Relaxed structures from a DFT study of the gas-phase abstraction AlF3 + SiCl3 → AlF2 + SiCl3F

They can include metastable forms and fragments. Learned potentials proposed many of the starting structures.

A free molecule (3 Cl, 1 F and 1 Si atoms, singlet), relaxed in ωB97X-D3(BJ):
5
pbc="F F F"
F -1.342 -0.751 0.587
Si -0.054 -0.03 0.023
Cl 1.17 -1.427 -0.748
Cl 0.85 0.935 1.539
Cl -0.623 1.272 -1.401

The reactants' complex (1 Al, 3 Cl, 3 F and 1 Si atoms, doublet), relaxed in ωB97X-D3(BJ):
8
pbc="F F F"
Al -0.371 -1.422 0.739
F -1.288 -0.951 2.022
F 0.569 -2.767 0.86
F -0.97 -1.042 -0.78
Cl -1.306 2.139 -0.524
Si 0.358 1.183 -1.157
Cl 1.754 2.545 -1.747
Cl 1.253 0.315 0.588
